Relaxed structures: P-3m1 MgCl2(0001) on P63/mmc MoS2(0001)

7 cells of MgCl2(0001) on 9 of MoS2(0001), with [1-540] along [11-20]; the film is strained by −0.4% and −0.4% in the plane and +0.2% along its normal. The learned potential PET-MAD placed the film on the substrate, for up to three pairs of terminations. DFT then relaxed up to 6 Å on each side of the interface, with the rest of the substrate held and the rest of the film rigid, and the same atoms of each slab alone.

The interface (56 Cl, 28 Mg, 36 Mo and 72 S atoms), relaxed in r2SCAN+rVV10:
192
Lattice="9.5243 0 0 -4.7622 8.2483 0 0 0 60.48" pbc="T T F"
S 1.586 0.918 7.621
S 4.761 0.918 7.621
S 7.936 0.918 7.621
S -0.001 3.667 7.621
S 3.174 3.667 7.621
S 6.348 3.667 7.621
S -1.589 6.417 7.621
S 1.586 6.417 7.621
S 4.761 6.417 7.621
Mo -0.002 1.833 9.177
Mo 3.173 1.833 9.177
Mo 6.347 1.833 9.177
Mo -1.59 4.583 9.177
Mo 1.585 4.583 9.177
Mo 4.76 4.583 9.177
Mo -3.177 7.332 9.177
Mo -0.002 7.332 9.177
Mo 3.173 7.332 9.177
S 1.585 0.918 10.732
S 4.76 0.918 10.732
S 7.935 0.918 10.732
S -0.002 3.668 10.732
S 3.173 3.668 10.732
S 6.348 3.668 10.732
S -1.589 6.417 10.732
S 1.585 6.417 10.732
S 4.76 6.417 10.732
S 0 1.833 13.782
S 3.175 1.833 13.782
S 6.349 1.833 13.782
S -1.587 4.582 13.782
S 1.587 4.582 13.782
S 4.762 4.582 13.782
S -3.175 7.332 13.782
S 0 7.332 13.782
S 3.175 7.332 13.782
Mo 1.587 0.916 15.338
Mo 4.762 0.916 15.338
Mo 7.937 0.916 15.338
Mo 0 3.666 15.338
Mo 3.175 3.666 15.338
Mo 6.349 3.666 15.338
Mo -1.587 6.415 15.338
Mo 1.587 6.415 15.338
Mo 4.762 6.415 15.338
S 0 1.833 16.893
S 3.175 1.833 16.893
S 6.349 1.833 16.893
S -1.587 4.582 16.893
S 1.587 4.582 16.893
S 4.762 4.582 16.893
S -3.175 7.332 16.893
S 0 7.332 16.893
S 3.175 7.332 16.893
S 1.587 0.916 19.983
S 4.762 0.916 19.983
S 7.937 0.916 19.983
S 0 3.666 19.983
S 3.175 3.666 19.983
S 6.349 3.666 19.983
S -1.587 6.415 19.983
S 1.587 6.415 19.983
S 4.762 6.415 19.983
Mo 0 1.833 21.539
Mo 3.175 1.833 21.539
Mo 6.349 1.833 21.539
Mo -1.587 4.582 21.539
Mo 1.587 4.582 21.539
Mo 4.762 4.582 21.539
Mo -3.175 7.332 21.539
Mo 0 7.332 21.539
Mo 3.175 7.332 21.539
S 1.587 0.916 23.095
S 4.762 0.916 23.095
S 7.937 0.916 23.095
S 0 3.666 23.095
S 3.175 3.666 23.095
S 6.349 3.666 23.095
S -1.587 6.415 23.095
S 1.587 6.415 23.095
S 4.762 6.415 23.095
S 3.172 1.832 26.149
S -0.004 1.837 26.155
S 6.35 1.832 26.156
S -1.587 4.586 26.157
S 1.587 4.589 26.151
S 4.768 4.584 26.152
S -3.176 7.332 26.156
S -0.002 7.332 26.156
S 3.177 7.335 26.158
Mo 1.584 0.919 27.707
Mo 4.76 0.917 27.708
Mo 7.937 0.918 27.714
Mo 0.002 3.671 27.709
Mo 3.176 3.668 27.7
Mo 6.353 3.665 27.71
Mo -1.589 6.418 27.714
Mo 1.589 6.42 27.711
Mo 4.763 6.415 27.711
S 0 1.842 29.264
S 3.169 1.837 29.251
S 6.345 1.83 29.266
S -1.585 4.584 29.269
S 1.596 4.587 29.256
S 4.764 4.576 29.258
S -3.178 7.335 29.267
S -0.002 7.335 29.268
S 3.179 7.332 29.269
Cl 0.24 0.619 32.627
Cl 3.642 1.807 32.65
Cl 7.037 2.991 32.626
Cl 0.908 4.152 32.641
Cl 4.31 5.345 32.637
Cl -1.803 6.517 32.622
Cl 1.593 7.697 32.62
Mg 7.717 1.019 33.995
Mg 1.593 2.194 34.015
Mg 4.998 3.378 34.013
Mg -1.128 4.554 34.004
Mg 2.273 5.735 34.006
Mg -3.846 6.911 34.002
Mg -0.443 8.087 34.005
Cl 2.276 0.229 35.384
Cl 5.683 1.409 35.383
Cl -0.452 2.586 35.383
Cl 2.954 3.771 35.386
Cl 6.358 4.949 35.382
Cl 0.235 6.126 35.382
Cl 3.635 7.308 35.38
Cl 0.236 0.63 38.474
Cl 3.637 1.809 38.474
Cl 7.039 2.987 38.474
Cl 0.916 4.165 38.474
Cl 4.317 5.344 38.474
Cl -1.805 6.522 38.474
Cl 1.596 7.7 38.474
Mg 7.719 1.024 39.845
Mg 1.596 2.202 39.845
Mg 4.998 3.38 39.845
Mg -1.125 4.559 39.845
Mg 2.276 5.737 39.845
Mg -3.846 6.915 39.845
Mg -0.445 8.094 39.845
Cl 2.275 0.238 41.217
Cl 5.677 1.416 41.217
Cl -0.446 2.595 41.217
Cl 2.956 3.773 41.217
Cl 6.357 4.951 41.217
Cl 0.234 6.13 41.217
Cl 3.636 7.308 41.217
Cl 0.236 0.63 44.327
Cl 3.637 1.809 44.327
Cl 7.039 2.987 44.327
Cl 0.916 4.165 44.327
Cl 4.317 5.344 44.327
Cl -1.805 6.522 44.327
Cl 1.596 7.7 44.327
Mg 7.719 1.024 45.699
Mg 1.596 2.202 45.699
Mg 4.998 3.38 45.699
Mg -1.125 4.559 45.699
Mg 2.276 5.737 45.699
Mg -3.846 6.915 45.699
Mg -0.445 8.094 45.699
Cl 2.275 0.238 47.071
Cl 5.677 1.416 47.071
Cl -0.446 2.595 47.071
Cl 2.956 3.773 47.071
Cl 6.357 4.951 47.071
Cl 0.234 6.13 47.071
Cl 3.636 7.308 47.071
Cl 0.235 0.629 50.141
Cl 3.637 1.807 50.141
Cl 7.038 2.985 50.141
Cl 0.916 4.164 50.141
Cl 4.317 5.342 50.141
Cl -1.806 6.521 50.141
Cl 1.596 7.699 50.141
Mg 7.717 1.023 51.51
Mg 1.594 2.201 51.51
Mg 4.996 3.379 51.51
Mg -1.127 4.558 51.51
Mg 2.275 5.736 51.51
Mg -3.848 6.914 51.51
Mg -0.447 8.093 51.51
Cl 2.275 0.236 52.889
Cl 5.677 1.414 52.889
Cl -0.446 2.593 52.889
Cl 2.956 3.771 52.889
Cl 6.357 4.949 52.889
Cl 0.234 6.128 52.889
Cl 3.636 7.306 52.889

The strained slab of P-3m1 MgCl2(0001) alone (56 Cl and 28 Mg atoms), relaxed in r2SCAN+rVV10:
84
Lattice="9.5243 0 0 -4.7622 8.2483 0 0 0 33.6" pbc="T T F"
Cl 0.228 0.636 6.676
Cl 3.629 1.813 6.675
Cl 7.031 2.993 6.678
Cl 0.91 4.17 6.676
Cl 4.312 5.348 6.676
Cl -1.813 6.527 6.675
Cl 1.59 7.707 6.677
Mg 7.711 1.032 8.058
Mg 1.589 2.209 8.057
Mg 4.989 3.386 8.058
Mg -1.132 4.566 8.058
Mg 2.27 5.745 8.057
Mg -3.854 6.923 8.058
Mg -0.452 8.101 8.057
Cl 2.271 0.247 9.429
Cl 5.673 1.422 9.429
Cl -0.45 2.6 9.429
Cl 2.95 3.779 9.429
Cl 6.352 4.955 9.428
Cl 0.23 6.135 9.427
Cl 3.63 7.315 9.429
Cl 0.235 0.634 12.509
Cl 3.637 1.813 12.509
Cl 7.038 2.991 12.509
Cl 0.916 4.169 12.509
Cl 4.317 5.348 12.509
Cl -1.806 6.526 12.509
Cl 1.596 7.704 12.509
Mg 7.718 1.028 13.881
Mg 1.596 2.206 13.881
Mg 4.997 3.384 13.881
Mg -1.125 4.563 13.881
Mg 2.276 5.741 13.881
Mg -3.847 6.919 13.881
Mg -0.445 8.098 13.881
Cl 2.275 0.242 15.252
Cl 5.677 1.42 15.252
Cl -0.446 2.599 15.252
Cl 2.955 3.777 15.252
Cl 6.357 4.955 15.252
Cl 0.234 6.134 15.252
Cl 3.636 7.312 15.252
Cl 0.235 0.634 18.363
Cl 3.637 1.813 18.363
Cl 7.038 2.991 18.363
Cl 0.916 4.169 18.363
Cl 4.317 5.348 18.363
Cl -1.806 6.526 18.363
Cl 1.596 7.704 18.363
Mg 7.718 1.028 19.735
Mg 1.596 2.206 19.735
Mg 4.997 3.384 19.735
Mg -1.125 4.563 19.735
Mg 2.276 5.741 19.735
Mg -3.847 6.919 19.735
Mg -0.445 8.098 19.735
Cl 2.275 0.242 21.107
Cl 5.677 1.42 21.107
Cl -0.446 2.599 21.107
Cl 2.955 3.777 21.107
Cl 6.357 4.955 21.107
Cl 0.234 6.134 21.107
Cl 3.636 7.312 21.107
Cl 0.235 0.633 24.177
Cl 3.637 1.811 24.177
Cl 7.038 2.99 24.177
Cl 0.915 4.168 24.177
Cl 4.317 5.346 24.177
Cl -1.806 6.525 24.177
Cl 1.596 7.703 24.177
Mg 7.717 1.027 25.546
Mg 1.594 2.205 25.546
Mg 4.995 3.384 25.546
Mg -1.127 4.562 25.546
Mg 2.274 5.74 25.546
Mg -3.849 6.918 25.546
Mg -0.447 8.097 25.546
Cl 2.275 0.24 26.925
Cl 5.677 1.418 26.925
Cl -0.446 2.597 26.925
Cl 2.955 3.775 26.925
Cl 6.357 4.954 26.925
Cl 0.234 6.132 26.925
Cl 3.636 7.31 26.925
